Relaxed structures: Cmcm ZrSi2(010) on Fm-3m LaSb(100)

8 cells of ZrSi2(010) on 5 of LaSb(100), with [10-1] along [01-3]; the film is strained by −0.2% and −0.7% in the plane and +0.5% along its normal. The learned potential PET-MAD placed the film on the substrate, for up to three pairs of terminations. DFT then relaxed up to 6 Å on each side of the interface, with the rest of the substrate held and the rest of the film rigid, and the same atoms of each slab alone.

The interface (20 La, 20 Sb, 64 Si and 32 Zr atoms), relaxed in r2SCAN+rVV10:
136
Lattice="4.6235 9.2471 0 -9.2471 4.6235 0 0 0 38.4" pbc="T T F"
Sb -0.004 0.014 6.603
Sb -4.627 4.638 6.603
Sb -0.004 4.638 6.603
Sb -4.627 9.261 6.603
Sb -0.004 9.261 6.603
La -2.312 2.329 6.763
La -6.935 6.953 6.763
La -2.312 6.953 6.763
La 2.312 6.953 6.763
La -2.312 11.577 6.763
La 0.005 0.013 9.891
Sb -2.316 2.323 9.921
La -4.619 4.637 9.891
La 0.005 4.637 9.891
Sb -6.94 6.946 9.921
Sb -2.316 6.946 9.921
Sb 2.307 6.946 9.921
La -4.619 9.26 9.891
La 0.005 9.26 9.891
Sb -2.316 11.57 9.921
Sb -9.205 4.632 13.147
Sb -4.617 4.605 13.129
Sb -4.606 9.29 13.131
Sb -0.015 9.267 13.139
La -2.299 11.571 13.116
La -2.288 2.313 13.174
Sb 0.01 4.631 13.189
La -2.306 6.935 13.169
La -6.914 6.961 13.175
La 2.31 6.955 13.168
La -4.398 4.495 16.295
La -9.075 4.828 16.321
La -0.143 9.052 16.315
La -4.79 9.403 16.301
Sb -2.374 2.095 16.51
La 0.033 4.64 16.484
Sb -6.693 6.88 16.478
Sb -2.502 7.01 16.461
Sb 2.401 7.156 16.462
Sb -2.278 11.581 17.17
Zr -1.224 2.411 19.197
Zr -5.899 4.691 19.22
Zr -2.221 5.931 19.188
Zr 1.34 6.919 19.185
Zr -6.913 8.023 19.194
Zr -3.244 9.265 19.223
Zr 0.061 10.602 19.195
Zr -4.554 12.596 19.226
Si 0.056 4.666 19.619
Si -3.473 3.666 19.73
Si -8.231 5.768 19.741
Si -0.901 8.187 19.722
Si -4.568 6.976 19.757
Si 2.374 9.286 19.843
Si -5.663 10.291 19.753
Si -2.247 11.599 20.096
Si 0.592 2.945 21.33
Si -0.476 6.39 21.323
Si -2.865 1.817 21.373
Si -4.018 5.263 21.394
Si 2.979 7.514 21.382
Si -5.115 8.686 21.4
Si -1.641 9.798 21.449
Si -7.487 4.151 21.457
Zr -0.549 0.628 22.244
Zr -1.69 4.104 22.24
Zr 1.806 5.229 22.241
Zr 0.664 8.703 22.243
Zr -5.143 2.932 22.264
Zr -6.317 6.413 22.253
Zr -2.815 7.538 22.252
Zr -3.986 11.019 22.264
Si -1.1 2.353 24.391
Si -3.409 3.509 24.394
Si -5.723 4.665 24.391
Si 0.058 4.665 24.394
Si -8.033 5.821 24.394
Si -2.256 5.82 24.391
Si -4.565 6.977 24.394
Si 1.212 6.976 24.391
Si -6.879 8.132 24.391
Si -1.098 8.133 24.394
Si -3.412 9.288 24.391
Si 2.37 9.288 24.394
Si -5.721 10.444 24.394
Si 0.056 10.444 24.391
Si -2.253 11.6 24.394
Si -4.568 12.756 24.391
Zr -2.833 1.775 26.538
Zr 0.635 2.931 26.538
Zr -7.457 4.087 26.538
Zr -3.989 5.243 26.538
Zr -0.521 6.399 26.538
Zr 2.947 7.555 26.538
Zr -5.145 8.711 26.538
Zr -1.677 9.867 26.538
Si -0.521 0.619 27.347
Si -5.144 2.931 27.347
Si -1.677 4.087 27.347
Si 1.791 5.243 27.347
Si -6.3 6.398 27.347
Si -2.833 7.554 27.347
Si 0.635 8.71 27.347
Si -3.988 11.022 27.347
Si -1.098 2.351 28.902
Si -5.721 4.663 28.902
Si -2.253 5.819 28.902
Si 1.214 6.975 28.902
Si -6.877 8.13 28.902
Si -3.409 9.286 28.902
Si 0.058 10.442 28.902
Si -4.565 12.754 28.902
Zr -3.41 3.505 29.658
Zr 0.057 4.661 29.658
Zr -8.034 5.817 29.658
Zr -4.566 6.973 29.658
Zr -1.099 8.129 29.658
Zr 2.369 9.285 29.658
Zr -5.722 10.441 29.658
Zr -2.255 11.596 29.658
Si -0.521 0.613 31.838
Si -2.833 1.777 31.838
Si -5.145 2.925 31.838
Si 0.635 2.932 31.838
Si -7.456 4.088 31.838
Si -1.677 4.081 31.838
Si -3.988 5.244 31.838
Si 1.791 5.237 31.838
Si -6.301 6.393 31.838
Si -0.521 6.4 31.838
Si -2.833 7.548 31.838
Si 2.947 7.556 31.838
Si -5.144 8.712 31.838
Si 0.635 8.704 31.838
Si -1.677 9.868 31.838
Si -3.989 11.016 31.838

The strained slab of Cmcm ZrSi2(010) alone (64 Si and 32 Zr atoms), relaxed in r2SCAN+rVV10:
96
Lattice="4.6235 9.2471 0 -9.2471 4.6235 0 0 0 25.6" pbc="T T F"
Si -3.399 3.513 5.626
Si -5.711 10.448 5.62
Si -8.023 5.825 5.923
Si -1.087 8.136 5.923
Zr -1.116 2.372 6.442
Zr -5.682 4.654 6.442
Zr -2.257 5.795 6.441
Zr 1.254 6.965 6.441
Zr -6.853 8.166 6.441
Zr -3.428 9.308 6.44
Zr 0.082 10.478 6.441
Zr -4.569 12.731 6.441
Si 0.069 4.669 7.193
Si -4.555 6.981 7.207
Si 2.38 9.293 7.207
Si -2.244 11.604 7.193
Si -2.873 1.936 8.489
Si 0.696 2.786 8.474
Si -7.495 4.24 8.474
Si -3.925 5.092 8.49
Si -0.559 6.553 8.473
Si 3.01 7.403 8.49
Si -5.185 8.871 8.489
Si -1.616 9.721 8.473
Zr -0.585 0.599 9.468
Zr -5.214 2.909 9.477
Zr -1.585 4.119 9.478
Zr 1.722 5.221 9.478
Zr -6.214 6.428 9.468
Zr -2.897 7.534 9.469
Zr 0.722 8.74 9.469
Zr -3.897 11.053 9.478
Si -1.089 2.357 11.612
Si -3.398 3.513 11.615
Si -5.712 4.669 11.612
Si 0.069 4.669 11.615
Si -8.022 5.825 11.615
Si -2.245 5.825 11.612
Si -4.554 6.981 11.615
Si 1.223 6.981 11.612
Si -6.868 8.137 11.612
Si -1.087 8.137 11.615
Si -3.401 9.292 11.612
Si 2.381 9.293 11.615
Si -5.71 10.449 11.615
Si 0.067 10.448 11.612
Si -2.242 11.604 11.615
Si -4.557 12.76 11.612
Zr -2.822 1.78 13.759
Zr 0.646 2.936 13.759
Zr -7.446 4.092 13.759
Zr -3.978 5.247 13.759
Zr -0.51 6.403 13.759
Zr 2.958 7.559 13.759
Zr -5.134 8.715 13.759
Zr -1.666 9.871 13.759
Si -0.51 0.623 14.568
Si -5.133 2.935 14.568
Si -1.666 4.091 14.568
Si 1.802 5.247 14.568
Si -6.289 6.403 14.568
Si -2.821 7.559 14.568
Si 0.646 8.715 14.568
Si -3.977 11.026 14.568
Si -1.087 2.356 16.123
Si -5.71 4.667 16.123
Si -2.243 5.823 16.123
Si 1.225 6.979 16.123
Si -6.866 8.135 16.123
Si -3.398 9.291 16.123
Si 0.069 10.447 16.123
Si -4.554 12.758 16.123
Zr -3.4 3.51 16.878
Zr 0.068 4.665 16.878
Zr -8.023 5.821 16.878
Zr -4.555 6.977 16.878
Zr -1.088 8.133 16.878
Zr 2.38 9.289 16.878
Zr -5.711 10.445 16.878
Zr -2.244 11.601 16.878
Si -0.51 0.618 19.058
Si -2.821 1.781 19.058
Si -5.134 2.929 19.058
Si 0.646 2.937 19.058
Si -7.445 4.093 19.058
Si -1.666 4.085 19.058
Si -3.977 5.249 19.058
Si 1.802 5.241 19.058
Si -6.29 6.397 19.058
Si -0.51 6.405 19.058
Si -2.822 7.553 19.058
Si 2.958 7.56 19.058
Si -5.133 8.716 19.058
Si 0.646 8.709 19.058
Si -1.666 9.872 19.058
Si -3.978 11.021 19.058

The interface (20 La, 20 Sb, 64 Si and 32 Zr atoms), relaxed in r2SCAN+rVV10:
136
Lattice="4.6235 9.2471 0 -9.2471 4.6235 0 0 0 38.4" pbc="T T F"
Sb -0.004 0.014 6.575
Sb -4.627 4.638 6.575
Sb -0.004 4.638 6.575
Sb -4.627 9.261 6.575
Sb -0.004 9.261 6.575
La -2.312 2.329 6.736
La -6.935 6.953 6.736
La -2.312 6.953 6.736
La 2.312 6.953 6.736
La -2.312 11.577 6.736
La 0.005 0.013 9.863
Sb -2.316 2.323 9.893
La -4.619 4.637 9.863
La 0.005 4.637 9.863
Sb -6.94 6.946 9.893
Sb -2.316 6.946 9.893
Sb 2.307 6.946 9.893
La -4.619 9.26 9.863
La 0.005 9.26 9.863
Sb -2.316 11.57 9.893
Sb -9.233 4.637 13.119
Sb -4.63 4.635 13.117
Sb 0.003 4.647 13.123
La -6.93 6.948 13.115
La -2.309 6.95 13.116
La 2.317 6.945 13.117
Sb 0.005 9.248 13.121
La -2.31 11.57 13.114
La -2.308 2.324 13.15
Sb -4.62 9.259 13.163
La 0.011 0.046 16.373
Sb -2.306 2.324 16.353
La -4.622 4.604 16.37
La -0.035 4.633 16.378
Sb -2.324 6.893 16.375
Sb -6.983 6.969 16.371
Sb 2.337 7.003 16.379
La -4.616 9.26 16.435
La 0.045 9.261 16.373
Sb -2.252 11.551 16.365
Si 2.306 5.683 18.608
Si -5.652 6.929 18.594
Si -2.28 8.211 18.605
Si -3.567 11.588 18.596
Si 0.011 1.101 19.247
Si -4.606 3.543 19.239
Si -1.069 4.627 19.269
Si 1.1 9.269 19.26
Zr -2.297 2.324 19.523
Zr 1.272 3.385 19.545
Zr -3.357 5.886 19.537
Zr 3.386 8.007 19.539
Zr -1.243 10.508 19.544
Zr -6.92 4.635 19.595
Zr 0.015 6.949 19.608
Zr -4.61 9.258 19.64
Si -0.558 2.886 21.697
Si -2.858 4.065 21.699
Si -5.172 5.212 21.687
Si 0.593 5.197 21.693
Si -7.483 6.362 21.715
Si -1.714 6.383 21.714
Si -4.017 7.519 21.713
Si 1.743 7.51 21.715
Si -6.349 8.669 21.712
Si -0.563 8.698 21.692
Si -2.868 9.848 21.712
Si 2.889 9.829 21.7
Si -5.2 10.998 21.713
Si 0.588 11.007 21.696
Si -1.733 12.154 21.715
Si -4.044 13.305 21.688
Zr 0.015 1.167 23.873
Zr -4.608 3.479 23.873
Zr -1.141 4.635 23.873
Zr 2.327 5.791 23.873
Zr -5.764 6.947 23.873
Zr -2.296 8.103 23.873
Zr 1.171 9.258 23.873
Zr -3.452 11.57 23.873
Si -2.296 2.323 24.682
Si 1.172 3.478 24.682
Si -6.92 4.634 24.682
Si -3.452 5.79 24.682
Si 0.016 6.946 24.682
Si 3.483 8.102 24.682
Si -4.608 9.258 24.682
Si -1.14 10.414 24.682
Si -2.872 4.058 26.222
Si 0.595 5.214 26.222
Si -7.496 6.37 26.222
Si -4.028 7.526 26.222
Si -0.56 8.681 26.222
Si 2.907 9.837 26.222
Si -5.184 10.993 26.222
Si -1.716 12.149 26.222
Zr -0.561 2.902 27.03
Zr -5.185 5.214 27.03
Zr -1.717 6.37 27.03
Zr 1.751 7.525 27.03
Zr -6.341 8.681 27.03
Zr -2.873 9.837 27.03
Zr 0.595 10.993 27.03
Zr -4.029 13.305 27.03
Si 0.017 1.169 29.178
Si -2.295 2.328 29.183
Si -4.606 3.48 29.178
Si 1.173 3.484 29.183
Si -6.918 4.64 29.183
Si -1.139 4.636 29.178
Si -3.45 5.795 29.183
Si 2.329 5.792 29.178
Si -5.762 6.948 29.178
Si 0.017 6.951 29.183
Si -2.295 8.104 29.178
Si 3.485 8.107 29.183
Si -4.606 9.263 29.183
Si 1.173 9.26 29.178
Si -1.139 10.419 29.183
Si -3.451 11.572 29.178
Zr -2.875 4.059 31.299
Zr 0.592 5.215 31.299
Zr -7.499 6.37 31.299
Zr -4.031 7.526 31.299
Zr -0.563 8.682 31.299
Zr 2.904 9.838 31.299
Zr -5.187 10.994 31.299
Zr -1.719 12.15 31.299
Si -0.564 2.902 31.91
Si -5.187 5.214 31.91
Si -1.719 6.37 31.91
Si 1.748 7.526 31.91
Si -6.343 8.682 31.91
Si -2.875 9.838 31.91
Si 0.592 10.993 31.91
Si -4.031 13.305 31.91

The strained slab of Cmcm ZrSi2(010) alone (64 Si and 32 Zr atoms), relaxed in r2SCAN+rVV10:
96
Lattice="4.6235 9.2471 0 -9.2471 4.6235 0 0 0 26.88" pbc="T T F"
Si 0.02 1.169 6.96
Si -4.603 3.481 6.961
Si -1.136 4.637 6.956
Si 2.332 5.793 6.961
Si -5.759 6.949 6.962
Si -2.292 8.105 6.96
Si 1.176 9.261 6.963
Si -3.448 11.572 6.958
Zr -2.291 2.325 7.576
Zr 1.176 3.481 7.575
Zr -6.915 4.637 7.576
Zr -3.447 5.793 7.575
Zr 0.02 6.949 7.575
Zr 3.488 8.105 7.576
Zr -4.603 9.26 7.576
Zr -1.136 10.416 7.576
Si -0.558 2.903 9.714
Si -2.87 4.059 9.716
Si -5.181 5.214 9.715
Si 0.598 5.214 9.716
Si -7.493 6.37 9.716
Si -1.714 6.37 9.714
Si -4.026 7.526 9.716
Si 1.754 7.526 9.715
Si -6.337 8.682 9.715
Si -0.558 8.682 9.716
Si -2.87 9.838 9.714
Si 2.91 9.838 9.716
Si -5.182 10.994 9.716
Si 0.598 10.994 9.715
Si -1.714 12.15 9.716
Si -4.025 13.306 9.714
Zr 0.021 1.168 11.865
Zr -4.603 3.48 11.865
Zr -1.135 4.636 11.865
Zr 2.332 5.792 11.865
Zr -5.759 6.948 11.865
Zr -2.291 8.104 11.865
Zr 1.177 9.26 11.865
Zr -3.447 11.571 11.865
Si -2.291 2.324 12.674
Si 1.177 3.48 12.674
Si -6.914 4.636 12.674
Si -3.446 5.791 12.674
Si 0.021 6.947 12.674
Si 3.489 8.103 12.674
Si -4.602 9.259 12.674
Si -1.135 10.415 12.674
Si -2.867 4.059 14.214
Si 0.601 5.215 14.214
Si -7.49 6.371 14.214
Si -4.023 7.527 14.214
Si -0.555 8.683 14.214
Si 2.913 9.838 14.214
Si -5.179 10.994 14.214
Si -1.711 12.15 14.214
Zr -0.556 2.903 15.023
Zr -5.179 5.215 15.023
Zr -1.712 6.371 15.023
Zr 1.756 7.527 15.023
Zr -6.335 8.682 15.023
Zr -2.868 9.838 15.023
Zr 0.6 10.994 15.023
Zr -4.024 13.306 15.023
Si 0.023 1.17 17.171
Si -2.289 2.329 17.175
Si -4.601 3.482 17.171
Si 1.178 3.485 17.175
Si -6.913 4.641 17.175
Si -1.133 4.637 17.171
Si -3.445 5.797 17.175
Si 2.334 5.793 17.171
Si -5.757 6.949 17.171
Si 0.022 6.952 17.175
Si -2.289 8.105 17.171
Si 3.49 8.108 17.175
Si -4.601 9.264 17.175
Si 1.179 9.261 17.171
Si -1.133 10.42 17.175
Si -3.445 11.573 17.171
Zr -2.87 4.06 19.291
Zr 0.598 5.216 19.291
Zr -7.493 6.372 19.291
Zr -4.026 7.527 19.291
Zr -0.558 8.683 19.291
Zr 2.91 9.839 19.291
Zr -5.181 10.995 19.291
Zr -1.714 12.151 19.291
Si -0.558 2.903 19.902
Si -5.182 5.215 19.902
Si -1.714 6.371 19.902
Si 1.754 7.527 19.902
Si -6.338 8.683 19.902
Si -2.87 9.839 19.902
Si 0.598 10.995 19.902
Si -4.026 13.306 19.902

The interface (20 La, 20 Sb, 64 Si and 32 Zr atoms), relaxed in r2SCAN+rVV10:
136
Lattice="4.6235 9.2471 0 -9.2471 4.6235 0 0 0 38.4" pbc="T T F"
Sb -0.004 0.014 6.694
Sb -4.627 4.638 6.694
Sb -0.004 4.638 6.694
Sb -4.627 9.261 6.694
Sb -0.004 9.261 6.694
La -2.312 2.329 6.855
La -6.935 6.953 6.855
La -2.312 6.953 6.855
La 2.312 6.953 6.855
La -2.312 11.577 6.855
La 0.005 0.013 9.983
Sb -2.316 2.323 10.013
La -4.619 4.637 9.983
La 0.005 4.637 9.983
Sb -6.94 6.946 10.013
Sb -2.316 6.946 10.013
Sb 2.307 6.946 10.013
La -4.619 9.26 9.983
La 0.005 9.26 9.983
Sb -2.316 11.57 10.013
Sb -4.614 4.616 13.216
Sb -0.002 4.647 13.208
La -6.931 6.941 13.21
Sb 4.611 9.246 13.21
Sb -4.604 9.258 13.214
La -2.311 2.324 13.275
La -2.305 6.938 13.276
La 2.322 6.944 13.275
Sb 0.006 9.254 13.294
La -2.312 11.562 13.278
Sb -6.942 6.931 16.351
La 0.029 4.483 16.469
La -9.094 4.638 16.477
La -4.635 4.778 16.491
La -4.776 9.217 16.489
Sb -2.295 2.32 16.556
Sb -2.297 6.939 16.558
Sb 2.318 6.931 16.564
La 0.021 9.248 16.616
Sb -2.306 11.55 16.559
Si 0.594 1.713 19.144
Si -1.652 2.894 19.115
Si 1.797 4.045 19.133
Si -2.88 6.299 19.114
Si 2.964 6.3 19.116
Si -5.126 7.473 19.142
Si -2.874 12.151 19.118
Si -6.322 5.153 19.154
Si -4.021 3.981 19.285
Si -0.513 5.215 19.286
Si 0.576 7.559 19.26
Si -1.62 8.695 19.271
Si 4.048 8.668 19.292
Si -3.956 9.776 19.285
Si 1.705 9.754 19.27
Si -0.489 10.888 19.278
Zr -2.266 4.597 21.348
Zr -6.892 6.912 21.276
Zr -4.577 11.533 21.344
Zr -1.132 1.154 21.36
Zr -5.756 3.426 21.358
Zr 1.222 5.775 21.352
Zr -3.405 8.043 21.357
Zr 0.046 9.222 21.516
Si 0.06 3.452 22.145
Si -4.593 5.747 22.144
Si -3.431 2.3 22.17
Si -8.054 4.609 22.153
Si -1.104 6.897 22.169
Si 2.375 8.074 22.175
Si -5.728 9.212 22.15
Si -2.284 10.37 22.174
Si 0.623 1.709 23.714
Si -4 4.021 23.714
Si -0.533 5.177 23.714
Si 2.935 6.333 23.714
Si -5.156 7.489 23.714
Si -1.689 8.645 23.714
Si 1.779 9.8 23.714
Si -2.845 12.112 23.714
Zr -1.689 2.865 24.523
Zr 1.778 4.021 24.523
Zr -6.313 5.177 24.523
Zr -2.845 6.333 24.523
Zr 0.622 7.489 24.523
Zr 4.09 8.645 24.523
Zr -4.001 9.8 24.523
Zr -0.534 10.956 24.523
Si -1.114 1.13 26.665
Si -3.423 2.286 26.669
Si -5.737 3.442 26.665
Si 0.045 3.442 26.669
Si -8.047 4.598 26.669
Si -2.27 4.598 26.665
Si -4.579 5.754 26.669
Si 1.198 5.753 26.665
Si -6.893 6.909 26.665
Si -1.111 6.91 26.669
Si -3.425 8.065 26.665
Si 2.356 8.066 26.669
Si -5.735 9.221 26.669
Si 0.042 9.221 26.665
Si -2.267 10.377 26.669
Si -4.581 11.533 26.665
Zr 0.621 1.71 28.784
Zr -4.002 4.022 28.784
Zr -0.535 5.178 28.784
Zr 2.933 6.334 28.784
Zr -5.158 7.489 28.784
Zr -1.691 8.645 28.784
Zr 1.777 9.801 28.784
Zr -2.846 12.113 28.784
Si -1.69 2.865 29.696
Si 1.778 4.021 29.696
Si -6.313 5.177 29.696
Si -2.846 6.333 29.696
Si 0.622 7.489 29.696
Si 4.09 8.645 29.696
Si -4.002 9.8 29.696
Si -0.534 10.956 29.696
Si -1.116 1.133 31.385
Si -5.74 3.445 31.385
Si -2.272 4.601 31.385
Si 1.196 5.757 31.385
Si -6.896 6.913 31.385
Si -3.428 8.069 31.385
Si 0.04 9.225 31.385
Si -4.584 11.536 31.385
Zr -3.428 2.289 31.731
Zr 0.039 3.445 31.731
Zr -8.052 4.601 31.731
Zr -4.584 5.757 31.731
Zr -1.116 6.913 31.731
Zr 2.351 8.069 31.731
Zr -5.74 9.225 31.731
Zr -2.272 10.38 31.731

The strained slab of Cmcm ZrSi2(010) alone (64 Si and 32 Zr atoms), relaxed in r2SCAN+rVV10:
96
Lattice="4.6235 9.2471 0 -9.2471 4.6235 0 0 0 25.6" pbc="T T F"
Si 0.491 1.658 6.547
Si -4.133 3.971 6.547
Si -0.394 5.217 6.546
Si 2.802 6.282 6.547
Si -5.017 7.527 6.547
Si -1.821 8.593 6.547
Si 1.918 9.84 6.547
Si -2.705 12.152 6.547
Si -1.641 2.729 6.562
Si 1.739 4.147 6.561
Si -6.265 5.04 6.562
Si -2.885 6.459 6.561
Si 0.671 7.35 6.561
Si 4.05 8.771 6.561
Si -3.952 9.662 6.561
Si -0.575 11.083 6.561
Zr -2.263 4.593 8.605
Zr -6.887 6.905 8.605
Zr 0.049 9.217 8.603
Zr -4.575 11.528 8.603
Zr -1.107 1.126 8.855
Zr -5.731 3.437 8.855
Zr 1.205 5.749 8.855
Zr -3.419 8.061 8.855
Si -3.419 2.281 9.446
Si 0.049 3.437 9.447
Si -8.043 4.593 9.446
Si -4.575 5.749 9.447
Si -1.107 6.905 9.447
Si 2.36 8.061 9.446
Si -5.731 9.217 9.446
Si -2.263 10.373 9.446
Si 0.627 1.704 11.038
Si -3.997 4.015 11.038
Si -0.529 5.171 11.038
Si 2.939 6.327 11.038
Si -5.152 7.483 11.038
Si -1.685 8.639 11.038
Si 1.783 9.795 11.038
Si -2.841 12.107 11.038
Zr -1.685 2.859 11.846
Zr 1.782 4.015 11.846
Zr -6.309 5.171 11.846
Zr -2.841 6.327 11.846
Zr 0.626 7.483 11.846
Zr 4.094 8.639 11.846
Zr -3.997 9.795 11.846
Zr -0.53 10.951 11.846
Si -1.11 1.124 13.989
Si -3.419 2.28 13.992
Si -5.733 3.436 13.989
Si 0.048 3.436 13.992
Si -8.043 4.592 13.992
Si -2.266 4.592 13.989
Si -4.575 5.748 13.992
Si 1.202 5.748 13.989
Si -6.889 6.904 13.989
Si -1.107 6.904 13.992
Si -3.422 8.059 13.989
Si 2.36 8.06 13.992
Si -5.731 9.216 13.992
Si 0.046 9.215 13.989
Si -2.263 10.371 13.992
Si -4.577 11.527 13.989
Zr 0.625 1.704 16.107
Zr -3.998 4.016 16.107
Zr -0.531 5.172 16.107
Zr 2.937 6.328 16.107
Zr -5.154 7.484 16.107
Zr -1.687 8.64 16.107
Zr 1.781 9.796 16.107
Zr -2.842 12.107 16.107
Si -1.686 2.86 17.019
Si 1.782 4.015 17.019
Si -6.309 5.171 17.019
Si -2.842 6.327 17.019
Si 0.626 7.483 17.019
Si 4.094 8.639 17.019
Si -3.998 9.795 17.019
Si -0.53 10.951 17.019
Si -1.112 1.128 18.709
Si -5.736 3.439 18.709
Si -2.268 4.595 18.709
Si 1.2 5.751 18.709
Si -6.892 6.907 18.709
Si -3.424 8.063 18.709
Si 0.044 9.219 18.709
Si -4.58 11.531 18.709
Zr -3.424 2.284 19.055
Zr 0.043 3.439 19.055
Zr -8.048 4.595 19.055
Zr -4.58 5.751 19.055
Zr -1.113 6.907 19.055
Zr 2.355 8.063 19.055
Zr -5.736 9.219 19.055
Zr -2.268 10.375 19.055
